Relaxed structures: amorphous Y92Sc8 oxynitride with 12% N

A learned potential made each cell by melting and quenching, and DFT then relaxed it at 0 K.

A cell of the glass, with its volume free (N7O51Sc3Y38), relaxed in r2SCAN+rVV10:
99
Lattice="11.4337 0 0 0 11.4337 0 0 0 11.4337" pbc="T T T"
O 2.292 10.907 0.067
O 8.352 3.101 0.25
Y 6.445 6.831 0.259
Y 3.619 9.012 0.592
O 2.698 6.739 0.676
Sc 6.743 10.515 0.698
Sc 9.098 1.267 0.827
Y 9.551 8.459 0.798
Y 3.625 0.967 1.053
Y 6.297 3.259 1.112
Y 9.215 4.967 1.286
Y 0.691 6.303 1.337
N 7.451 8.768 1.379
Y 0.61 2.738 1.557
Y 0.532 10.774 1.559
O 7 5.281 1.764
O 4.957 7.582 1.792
O 5.02 10.778 1.892
O 7.762 0.374 2.035
O 10.077 6.807 2.137
O 2.123 9.371 2.234
O 4.783 2.241 2.333
N 10.532 0.992 2.523
O 1.95 1.254 2.631
O 2.057 4.275 2.651
O 10.493 9.379 2.712
N 10.544 3.985 2.779
Y 3.516 6.283 2.835
O 7.411 2.851 3.108
Y 6.306 8.485 3.343
Y 6.094 0.736 3.442
O 1.229 6.842 3.488
Y 9.141 10.789 3.562
Y 3.57 3.08 3.873
Y 9.447 2.553 3.961
Y 6.957 4.938 3.984
N 4.752 4.896 4.076
Y 10.138 7.592 4.214
Y 0.562 4.806 4.282
O 7.794 6.993 4.303
Y 2.156 8.895 4.304
N 6.987 10.387 4.419
O 4.027 7.764 4.512
Y 0.824 0.997 4.626
O 10.399 0.004 5.267
O 5.14 1.693 5.262
O 2.24 10.863 5.37
O 11.244 2.965 5.46
O 2.426 2.223 5.581
O 0.387 8.514 5.597
O 8.254 3.487 5.675
O 10.53 5.915 5.677
O 2.164 5.298 5.829
O 9.006 8.702 6.002
Y 4.363 6.14 6.121
O 6.427 5.386 6.211
Y 3.68 0.582 6.5
Y 6.18 3.213 6.512
Y 7.163 10.035 6.565
Y 7.922 6.825 6.663
Y 0.913 6.853 6.924
Y 10.602 9.923 6.862
Y 9.975 3.995 6.958
Y 2.214 3.668 7.231
O 6.252 8.113 7.261
O 4.323 4.058 7.37
O 3.091 7.231 7.711
O 5.253 10.834 7.661
O 8.709 10.923 7.818
O 0.24 4.974 8.176
O 8.709 5.405 8.276
O 2.963 1.632 8.365
O 11.131 8.031 8.411
O 6.464 2.501 8.55
Y 4.632 8.825 8.684
O 0.277 10.884 8.669
O 9.824 2.725 8.817
Y 9.782 0.472 9.419
O 2.523 4.425 9.413
Y 6.25 0.424 9.488
Y 4.36 3.236 9.612
Y 7.88 3.805 9.631
Y 10.322 6.304 9.672
Y 1.696 0.668 9.895
Y 0.454 3.483 9.939
Y 2.906 6.508 9.947
O 2.549 8.778 9.914
Sc 0.561 9.134 9.914
O 4.889 7.276 10.194
O 5.348 10.075 10.536
O 5.946 4.474 10.655
N 8.045 0.238 10.771
O 11.168 1.519 11.032
O 5.173 1.685 11.004
O 8.622 6.55 11.036
O 0.03 7.582 11.088
O 2.271 2.374 11.203
O 10.764 10.152 11.234
N 11.117 4.778 11.341

A cell of the glass, with its volume free (N7O51Sc3Y38), relaxed in r2SCAN+rVV10:
99
Lattice="11.4411 0 0 0 11.4411 0 0 0 11.4411" pbc="T T T"
O 1.085 11.095 0.313
Y 4.057 4.234 0.416
Y 9.207 11.016 0.478
O 8.657 4.823 0.587
O 4.178 8.725 0.728
O 10.104 8.982 0.705
O 9.942 1.65 0.809
Y 0.745 1.816 0.774
N 5.165 6.016 1.014
O 7.101 10.988 0.961
O 3.013 2.242 1.109
Y 3.058 10.528 1.194
O 2.369 5.435 1.439
Y 6.371 8.914 1.482
O 6.257 2.293 1.577
O 0.147 3.817 1.648
Y 6.985 5.458 2.055
O 8.061 7.511 2.105
Y 9.546 3.347 2.174
Y 3.623 7.185 2.259
O 4.123 0.06 2.804
Y 9.965 8.549 2.835
O 9.488 10.712 2.793
Y 7.506 0.66 2.911
Y 4.518 2.191 3.014
O 2.517 9.113 3.117
Y 1.328 4.803 3.268
O 11.387 6.839 3.448
O 5.268 8.184 3.412
O 8.491 4.761 3.527
O 5.65 4.3 3.572
O 6.837 10.363 4.046
N 9.104 1.988 4.09
O 2.718 6.29 4.181
O 2.925 3.317 4.318
O 6.203 1.603 4.366
Y 4.188 10.085 4.485
Y 10.33 0.098 4.673
O 9.007 7.95 4.791
Y 1.487 8.126 4.776
Y 9.84 5.913 4.856
Y 7.235 3.444 4.954
Y 6.856 8.255 4.951
O 11.415 4.304 5.085
Y 4.351 5.059 5.135
O 11.341 9.628 5.234
O 5.881 6.517 5.87
Y 6.771 0.107 5.959
O 4.305 0.467 5.956
Y 2.609 1.883 6.008
Y 10.009 2.838 6.129
N 0.396 1.184 6.164
O 8.634 4.707 6.29
N 2.771 9.299 6.312
O 5.615 9.497 6.291
O 9.006 10.88 6.412
O 11.06 6.767 6.599
O 5.272 3.681 6.707
Y 9.765 8.809 6.69
O 7.895 1.958 6.769
Y 1.134 5.113 6.818
O 3.099 5.911 6.901
Y 4.377 7.731 7.15
Y 1.029 10.544 7.141
O 7.861 8.075 7.442
O 2.151 3.296 7.555
Y 7.332 5.914 7.729
Y 4.262 10.781 7.922
O 11.427 8.833 8.246
O 6.365 0.045 8.284
O 2.531 0.659 8.324
Y 6.355 2.43 8.266
O 10.237 2.676 8.393
Y 9.174 0.57 8.478
Sc 0.683 1.975 8.498
Y 3.943 4.505 8.483
O 5.305 6.247 8.61
Sc 10.891 6.795 8.743
O 11.382 0.136 8.922
O 0.494 5.163 8.874
O 7.214 4.195 9.003
O 4.736 8.931 8.956
Y 7.123 9.36 9.089
O 9.128 6.083 9.324
N 9.121 10.193 9.786
N 4.672 2.756 9.939
O 7.891 1.749 9.984
Y 8.954 3.788 10.001
Sc 3.123 1.531 10.237
O 1.285 2.686 10.349
O 3.134 5.463 10.29
Y 11.31 9.65 10.268
Y 4.901 7.266 10.534
O 11.413 7.179 10.654
O 4.204 0.024 10.892
N 6.961 8.098 10.895
Y 1.084 5.278 11.027
Y 6.092 1.176 11.196
Y 8.924 7.184 11.325

A cell of the glass, with its volume free (N7O51Sc4Y37), relaxed in r2SCAN+rVV10:
99
Lattice="11.4517 0 0 0 11.4517 0 0 0 11.4517" pbc="T T T"
O 4.416 6.077 0.01
Y 10.008 0.817 0.177
Y 11.109 9.222 0.408
Y 4.715 9.642 0.4
O 8.184 2.07 0.676
N 5.683 3.591 0.711
Y 7.784 8.517 0.766
O 2.104 4.606 0.927
Y 5.984 1.388 0.977
O 7.557 6 1.045
Sc 9.784 6.27 0.963
O 0.661 1.869 1.073
O 0.293 6.725 1.253
O 3.282 8.212 1.448
O 3.862 0.318 1.543
Y 5.522 5.619 1.875
O 9.82 4.532 2.128
O 9.641 0.382 2.227
O 6.336 9.48 2.203
N 0.582 9.785 2.36
Y 0.555 4.858 2.524
O 9.051 7.653 2.51
Y 8.566 2.128 2.89
Y 2.208 1.483 2.999
O 6.531 1.183 3.125
Y 2.021 8.389 3.196
Y 4.914 10.91 3.588
O 4.633 4.708 3.669
Y 10.727 10.917 3.711
Y 8.639 5.646 3.761
O 1.416 3.35 3.856
O 6.677 6.757 3.922
O 7.555 3.746 3.99
Y 7.714 8.707 4.005
O 1.165 6.265 4.106
O 3.244 9.726 4.443
O 0.846 0.722 4.477
N 3.805 1.204 4.512
Y 5.486 2.694 4.545
O 9.408 1.534 4.873
Y 2.796 4.777 4.868
O 10.173 4.365 4.959
O 9.228 9.986 5.092
O 6.35 10.076 5.148
Y 0.076 2.543 5.534
O 9.329 7.141 5.512
Y 5.507 5.978 5.611
Sc 8.553 3.246 5.826
O 3.454 6.584 5.943
Y 2.377 11.237 5.927
Y 11.275 5.973 5.988
Y 7.912 0.058 6.197
O 4.475 3.91 6.233
O 6.931 2.065 6.297
O 7.311 4.814 6.457
O 1.456 4.478 6.661
Sc 5.36 9.263 6.735
Y 10.416 9.192 6.851
O 1.365 1.623 7.078
O 9.951 2.57 7.268
Y 8.211 6.616 7.331
N 6.105 7.447 7.332
N 0.705 10.389 7.268
O 0.625 7.418 7.526
O 3.721 10.191 7.477
Y 5.997 3.503 7.847
O 10.036 5.421 7.848
O 6.531 10.548 7.818
Y 2.807 2.932 7.946
Y 2.516 6.187 7.911
O 9.314 10.978 7.853
O 4.677 1.915 8.323
Y 11.18 0.691 8.364
O 9.268 8.189 8.434
Sc 9.596 3.754 8.874
O 4.281 4.789 8.854
Y 1.958 9.396 8.857
Y 4.864 11.414 9.011
O 7.639 4.017 9.261
O 3.323 7.64 9.315
Y 7.972 9.768 9.356
Y 10.88 6.766 9.469
Y 5.32 6.94 9.546
O 1.342 5.413 9.738
O 10.488 2.273 9.961
N 2.354 2.405 10.105
O 3.281 10.486 10.307
O 0.863 8.232 10.382
O 0.275 11.097 10.435
N 6.316 8.598 10.588
O 10.012 4.935 10.687
O 5.977 11.427 10.838
Y 0.637 3.572 10.944
Y 3.862 3.998 10.948
O 9.594 7.707 11.103
Y 2.081 0.575 11.329
O 9.029 10.285 11.268
Y 7.805 4.076 11.443
Y 2.252 6.808 11.445

A cell of the glass, with its volume free (N7O51Sc3Y38), relaxed in r2SCAN+rVV10:
99
Lattice="11.4274 0 0 0 11.4274 0 0 0 11.4274" pbc="T T T"
Y 4.297 2.705 0.02
O 5.407 6.91 0.01
O 11.249 6.375 0.195
O 6.071 1.289 0.501
O 10.353 9.009 0.573
Y 6.979 8.311 0.805
O 2.853 6.946 0.923
O 5.222 9.792 0.88
O 5.875 4.238 1
Y 1.006 8.143 1.027
Y 2.073 11.392 1.008
O 8.898 1.094 1.115
Y 10.738 2.153 1.097
O 2.914 4.053 1.245
Y 9.468 5.57 1.212
Y 7.49 2.752 1.431
Y 4.432 5.625 1.878
O 8.007 9.924 1.997
O 1.046 1.582 2.074
Y 6.267 11.402 2.288
Y 4.077 8.729 2.387
O 3.754 1.071 2.528
O 9.623 3.727 2.545
O 2.086 9.658 2.519
O 5.862 7.316 2.564
Y 9.837 8.919 2.93
O 0.329 7.477 3.02
Y 2.411 2.887 3.109
N 9.022 6.832 3.1
N 7.036 1.697 3.567
O 4.241 4.279 3.726
O 5.092 10.176 3.859
O 3.497 7.3 3.973
Y 10.857 5.789 4.138
Y 7.1 6.546 4.144
Sc 3.59 0.237 4.35
O 1.292 4.494 4.301
Y 8.874 2.825 4.64
Y 1.434 8.523 4.576
N 10.955 9.688 4.788
O 2.09 1.637 4.973
Y 5.645 3.119 4.964
O 7.334 4.652 5.234
Y 3.107 5.419 5.323
Y 6.823 0.054 5.551
N 10.453 1.588 5.564
O 2.716 10.235 5.551
Y 0.597 0.041 5.678
O 4.825 1.107 5.685
O 10.139 4.41 5.678
Y 4.492 8.53 5.675
Y 0.506 3.198 6.137
O 10.932 6.994 6.068
N 6.447 7.445 6.09
O 7.574 1.932 6.441
O 2.558 7.424 6.414
N 4.761 4.389 6.629
O 5.549 10.108 6.662
Y 10.041 9.091 6.804
O 8.244 10.46 6.984
O 1.884 4.697 7.129
Sc 6.196 5.693 7.137
Y 9.187 5.792 7.079
Y 9.502 1.034 7.51
Y 3.985 11.398 7.528
O 10.994 10.855 7.592
Y 1.009 6.622 7.783
O 8.705 7.755 8.139
Y 6.841 9.034 8.09
O 1.968 0.461 8.172
O 11.038 2.694 8.22
Y 6.695 2.615 8.381
O 7.703 4.75 8.374
Y 3.677 4.699 8.569
O 5.503 0.876 8.706
O 0.012 8.412 8.712
O 10.472 5.589 8.82
O 5.242 6.42 8.788
O 4.584 9.556 9.071
O 8.571 2.048 9.263
Y 0.938 10.305 9.36
O 2.366 6.31 9.544
Y 1.159 1.979 9.602
Sc 9.742 3.698 9.587
O 5.332 3.689 9.755
O 2.622 3.481 10.041
Y 9.931 7.473 10.013
Y 3.831 7.819 10.258
O 7.461 9.797 10.326
Y 6.633 5.349 10.478
Y 5.356 11.089 10.508
N 0.061 0.354 10.907
O 3.352 0.782 10.907
O 11.338 3.516 10.936
O 2.15 9.382 10.989
Y 1.58 5.051 11.224
O 8.522 4.08 11.273
O 8.246 6.798 11.258
Y 9.24 10.827 11.371

A cell of the glass, with its volume free (N7O51Sc3Y38), relaxed in r2SCAN+rVV10:
99
Lattice="11.4032 0 0 0 11.4032 0 0 0 11.4032" pbc="T T T"
Y 7.322 6.486 0.04
Y 1.824 8.491 0.123
O 6.141 0.127 0.269
O 5.537 7.827 0.308
O 8.674 9.568 0.319
Y 4.141 5.59 0.461
Y 5.955 2.309 0.744
Y 3.766 11.148 0.738
Sc 8.79 0.282 0.798
O 8.283 2.387 0.765
O 9.278 5.641 0.984
O 0.369 7.069 1.018
O 10.723 0.411 1.235
O 6.247 4.83 1.167
Y 2.399 2.799 1.358
O 3.046 7.212 1.524
Y 6.659 9.54 1.489
Y 9.79 7.855 1.684
O 2.148 9.989 1.699
O 0.466 4.027 1.801
O 4.141 1.618 1.981
O 7.645 7.624 2.061
Y 8.295 4.032 2.283
O 3.292 4.587 2.318
O 4.826 10.248 2.48
O 7.928 11.098 2.498
Y 1.558 6.006 2.761
Y 0.571 10.964 2.821
O 6.551 2.609 2.901
O 1.543 1.486 3.064
Y 3.849 8.453 3.224
Y 5.27 4.258 3.343
Y 11.304 2.871 3.76
N 10.027 7.839 3.836
Y 3.787 0.415 3.885
O 9.143 2.844 4.012
O 7.335 5.076 4.118
Y 7.487 1.006 4.152
Y 7.788 7.2 4.216
O 0.766 4.796 4.451
O 2.554 7.039 4.467
O 2.738 10.011 4.539
N 5.61 7.907 4.678
O 11.242 11.023 4.849
O 5.534 0.229 5.13
N 4.537 4.078 5.324
O 8.283 10.831 5.54
O 3.012 1.596 5.643
Y 10.007 9.328 5.576
Y 2.364 3.813 5.783
O 0.338 2.525 5.855
Y 8.188 3.881 5.939
Sc 0.037 6.062 5.921
Y 5.111 6.156 6.059
Y 2.485 8.51 6.11
Y 6.497 9.695 6.087
O 7.139 2.029 6.227
Y 1.199 0.548 6.348
O 8.141 8.043 6.336
O 0.339 8.005 6.48
Y 4.946 2.075 6.556
O 9.767 5.27 6.678
O 6.776 5.228 7.192
N 1.223 5.071 7.273
Y 8.575 0.553 7.465
O 3.971 7.425 7.472
O 1.921 10.126 7.496
O 9.141 2.692 7.815
O 10.049 10.247 7.798
Y 11.212 3.348 7.866
O 3.921 3.908 7.986
Y 8.461 6.546 8.074
N 6.928 10.479 8.182
O 4 1.09 8.451
N 1.086 1.488 8.496
Y 0.241 8.817 8.558
Y 2.676 5.881 8.724
Y 5.835 4.327 9.064
Sc 2.503 11.085 9.127
O 9.932 7.691 9.29
Y 5.688 0.237 9.516
Y 2.812 2.715 9.492
O 7.195 7.768 9.48
Y 5.064 8.226 9.537
Y 8.617 9.52 9.514
O 1.832 7.628 9.566
O 6.519 2.326 9.676
O 7.871 4.991 9.785
O 4.729 6.026 9.816
O 9.146 0.55 10.046
Y 8.647 2.884 10.015
O 10.814 3.281 10.179
N 3.973 10.106 10.177
O 0.841 10.219 10.21
Y 0.005 0.867 10.444
O 2.054 4.739 10.653
O 2.233 1.229 11.14
O 4.302 3.349 11.108
Y 11.297 5.07 11.385

A cell of the glass, with its volume free (N7O51Sc4Y37), relaxed in r2SCAN+rVV10:
99
Lattice="11.2244 0 0 0 11.2244 0 0 0 11.2244" pbc="T T T"
Y 6.003 2.154 0.055
Y 6.157 5.801 0.118
Y 0.929 10.521 0.069
N 6.771 11.053 0.195
Sc 8.755 0.56 0.295
Y 10.847 7.403 0.5
O 5.305 4.012 0.807
Y 4.515 10.696 1.191
Y 9.25 3.748 1.413
O 7.806 5.289 1.363
O 3.539 8.635 1.431
O 0.294 2.871 1.47
O 1.067 6.103 1.531
Y 3.202 6.191 1.638
O 8.968 8.121 1.589
Y 2.743 2.375 1.724
O 0.276 9.159 1.747
O 2.111 0.153 1.846
O 4.812 1.548 1.838
O 9.57 0.391 2.074
O 5.453 6.369 2.241
O 3.258 4.219 2.797
O 7.522 2.786 3
Y 8.314 6.529 2.994
Y 5.695 4.275 3.052
Y 1.931 9.52 3.105
Y 11.198 1.387 3.212
Y 9.531 9.644 3.184
O 5.188 10.275 3.249
O 9.861 4.804 3.348
Y 5.134 8.159 3.444
Y 6.28 0.93 3.592
Y 0.623 5.806 3.667
O 2.666 7.33 3.702
O 7.373 8.258 3.941
O 1.927 1.941 4.096
O 10.499 7.512 4.291
N 11.172 10.645 4.408
O 7.926 10.981 4.512
O 7.373 5.305 4.578
O 4.933 2.173 4.737
Y 8.606 3.509 4.916
O 4.656 5.173 4.933
Y 3.14 3.535 5.032
O 10.382 2.16 5.236
O 2.375 9.882 5.287
N 1.559 5.101 5.588
O 4.889 8.352 5.607
Y 3.26 6.684 5.819
Y 6.987 9.297 5.848
Y 9.437 0.258 5.939
Y 1.545 0.657 5.906
Y 9.2 6.816 6.013
Y 0.379 8.903 5.969
O 9.195 9.193 6.271
N 7.04 2.927 6.497
Y 6.175 5.043 6.466
Sc 5.287 1.781 6.725
Sc 3.846 9.746 6.716
O 9.362 4.76 6.799
O 7.254 7.093 6.828
O 5.787 10.924 6.757
Y 0.253 4.015 7.054
O 3.358 0.44 7.191
O 2.192 8.099 7.213
O 3.959 3.249 7.335
O 0.025 10.663 7.34
O 1.168 2.102 7.589
O 4.539 6.086 7.676
N 10.612 7.247 7.715
O 8.737 0.806 7.979
Y 7.893 2.721 8.502
O 4.592 8.972 8.469
Sc 1.155 7.115 8.566
Y 6.094 7.42 8.581
Y 9.583 9.223 8.56
Y 10.752 1.058 8.809
O 7.403 9.27 8.792
O 1.381 5.077 8.86
O 10.188 3.29 9.002
Y 3.562 4.673 9.044
Y 2.93 1.411 9.128
O 5.769 1.812 9.06
Y 9.315 5.632 9.146
Y 5.824 10.771 9.105
O 7.086 5.23 9.231
O 9.19 7.583 10.109
O 1.034 1.304 10.323
O 1.228 8.313 10.254
N 3.641 10.841 10.342
Y 3.536 8.492 10.36
N 9.994 10.596 10.377
O 2.893 3.19 10.631
Y 0.638 3.644 10.608
O 3.828 6.231 10.65
O 5.926 7.967 10.794
O 8.204 2.463 11.03
O 10.272 5.15 11.074
Y 7.782 8.961 11.151
